Relaxed structures from a DFT study of an adlayer of atomic I on Ni/Si-terminated NiSi(010) (axes b < a < c)

They can include metastable forms and reference structures, such as a clean host or a free molecule. Learned potentials proposed many of the starting structures, and made any amorphous part.

A slab (I9Ni40Si40), relaxed in rev-vdW-DF2 with the first 32 atoms held:
89
Lattice="11.2008 0 0 -5.6004 10.3126 0 0 0 22.5" pbc="T T F"
Ni 1.742 0.04 6
Ni 7.342 0.04 6
Si -0.473 0.931 6
Si 5.128 0.931 6
Ni 1.058 2.618 6
Ni 6.659 2.618 6
Si 3.273 3.509 6
Si 8.873 3.509 6
Ni 1.742 5.196 6
Ni 7.343 5.196 6
Si -0.473 6.087 6
Si 5.128 6.087 6
Ni 1.058 7.774 6
Ni 6.659 7.774 6
Si -2.328 8.666 6
Si 3.273 8.666 6
Si 2.328 1.647 7.682
Si 7.928 1.647 7.682
Ni -1.058 2.538 7.682
Ni 4.542 2.538 7.682
Si 0.473 4.225 7.682
Si 6.073 4.225 7.682
Ni -1.742 5.117 7.682
Ni 3.858 5.117 7.682
Si -3.273 6.803 7.682
Si 2.328 6.803 7.682
Ni -1.058 7.695 7.682
Ni 4.542 7.695 7.682
Si 0.473 9.382 7.682
Si 6.073 9.382 7.682
Ni -1.742 10.273 7.682
Ni 3.858 10.273 7.682
Ni 1.771 0.022 9.339
Si -0.451 0.943 9.328
Ni 6.641 2.615 9.335
Si 3.244 3.445 9.329
Si 8.866 3.527 9.348
Ni 1.724 5.21 9.349
Si 5.221 6.099 9.263
Si 3.225 8.675 9.302
Ni 7.315 0.045 9.381
Si 5.104 0.898 9.391
Ni 1.052 2.629 9.364
Ni 7.371 5.225 9.377
Si -0.489 6.139 9.355
Ni 1.031 7.808 9.367
Ni 6.705 7.8 9.386
Si -2.268 8.676 9.41
Ni 3.866 5.11 10.795
Ni 4.523 7.682 10.919
Si 2.304 1.528 11.036
Si 7.941 1.665 11.002
Ni -1.067 2.584 11.032
Si 6.086 4.151 11.047
Si 0.45 4.26 11.034
Ni -1.731 5.194 11.043
Si 2.348 6.854 11.018
Si 6.046 9.405 11.018
Ni 3.867 10.268 10.959
Ni 4.559 2.465 11.069
Si -3.292 6.817 11.153
Ni -1.099 7.732 11.206
Si 0.521 9.343 11.155
Ni -1.7 10.237 11.225
Si 3.145 3.515 12.392
Si 5.186 6.029 12.429
Ni 1.802 5.272 12.49
Ni 7.442 0.109 12.623
Si 10.622 1.024 12.624
Ni 1.054 2.643 12.562
Ni 6.808 2.681 12.64
Ni 6.543 7.825 12.611
Si 3.318 8.681 12.611
Ni 1.539 0.104 12.696
Si 5.299 0.967 12.728
Si 8.921 3.627 12.658
Ni 7.268 5.189 12.708
Si -0.292 6.133 12.661
Ni 1.222 7.834 12.778
Si -2.527 8.702 12.814
I 3.587 5.11 14.473
I 8.824 1.223 14.65
I 5.031 8.46 14.655
I -0.661 4.749 14.815
I 1.506 1.579 14.905
I 5.132 1.415 15.201
I 7.019 4.956 15.25
I 1.288 8.001 15.324
I -2.317 8.328 15.272
